Relaxed structures: Fm-3m NaF(100) on Fm-3m RbCl(100)

2 cells of NaF(100) on 1 of RbCl(100), with [010] along [011]; the film is strained by +1.9% and +1.9% in the plane and −0.4% along its normal. The learned potential PET-MAD placed the film on the substrate, for up to three pairs of terminations. DFT then relaxed up to 6 Å on each side of the interface, with the rest of the substrate held and the rest of the film rigid, and the same atoms of each slab alone.

The interface (6 Cl, 16 F, 16 Na and 6 Rb atoms), relaxed in r2SCAN+rVV10:
44
Lattice="4.634 0 0 0 4.634 0 0 0 50.4" pbc="T T F"
Cl 4.629 0.005 7.645
Rb 2.314 2.321 7.647
Rb 0.008 0.008 10.905
Cl 2.32 2.325 10.895
Cl 0 0 14.19
Rb 2.317 2.317 14.19
Rb 0 0 17.466
Cl 2.317 2.317 17.466
Rb 2.315 2.326 20.726
Cl 4.632 0.009 20.76
Rb 0.009 0.005 24.001
Cl 2.313 2.344 23.995
F 1.266 0.986 26.845
Na 1.406 3.306 26.799
F 3.725 3.448 26.829
Na 3.583 1.132 26.873
Na 1.319 1.036 29.108
F 3.637 1.081 29.125
F 1.364 3.353 29.104
Na 3.681 3.399 29.103
F 1.337 1.052 31.392
Na 3.654 1.065 31.386
Na 1.348 3.369 31.378
F 3.666 3.382 31.39
Na 1.338 1.059 33.664
F 3.655 1.059 33.664
F 1.338 3.376 33.664
Na 3.655 3.376 33.664
F 1.338 1.059 35.927
Na 3.655 1.059 35.927
Na 1.338 3.376 35.927
F 3.655 3.376 35.927
Na 1.338 1.059 38.189
F 3.655 1.059 38.189
F 1.338 3.376 38.189
Na 3.655 3.376 38.189
F 1.343 1.062 40.464
Na 3.661 1.063 40.469
Na 1.344 3.38 40.469
F 3.66 3.379 40.464
Na 1.337 1.058 42.73
Na 3.654 3.375 42.73
F 3.655 1.058 42.762
F 1.338 3.375 42.762

The strained slab of Fm-3m NaF(100) alone (16 F and 16 Na atoms), relaxed in r2SCAN+rVV10:
32
Lattice="4.634 0 0 0 4.634 0 0 0 30.24" pbc="T T F"
F 1.359 1.056 7.146
F 3.675 3.373 7.146
Na 3.675 1.057 7.176
Na 1.358 3.374 7.176
Na 1.353 1.057 9.44
F 3.668 1.056 9.445
F 1.351 3.373 9.446
Na 3.669 3.374 9.442
F 1.353 1.058 11.72
Na 3.671 1.059 11.72
Na 1.354 3.376 11.72
F 3.671 3.376 11.721
Na 1.356 1.06 13.997
F 3.673 1.06 13.997
F 1.356 3.377 13.997
Na 3.673 3.377 13.997
F 1.356 1.06 16.259
Na 3.673 1.06 16.259
Na 1.356 3.377 16.259
F 3.673 3.377 16.259
Na 1.356 1.06 18.522
F 3.673 1.06 18.522
F 1.356 3.377 18.522
Na 3.673 3.377 18.522
F 1.362 1.063 20.797
Na 3.679 1.063 20.802
Na 1.362 3.38 20.802
F 3.679 3.38 20.797
Na 1.356 1.059 23.063
F 3.674 1.059 23.095
F 1.357 3.376 23.095
Na 3.673 3.376 23.063
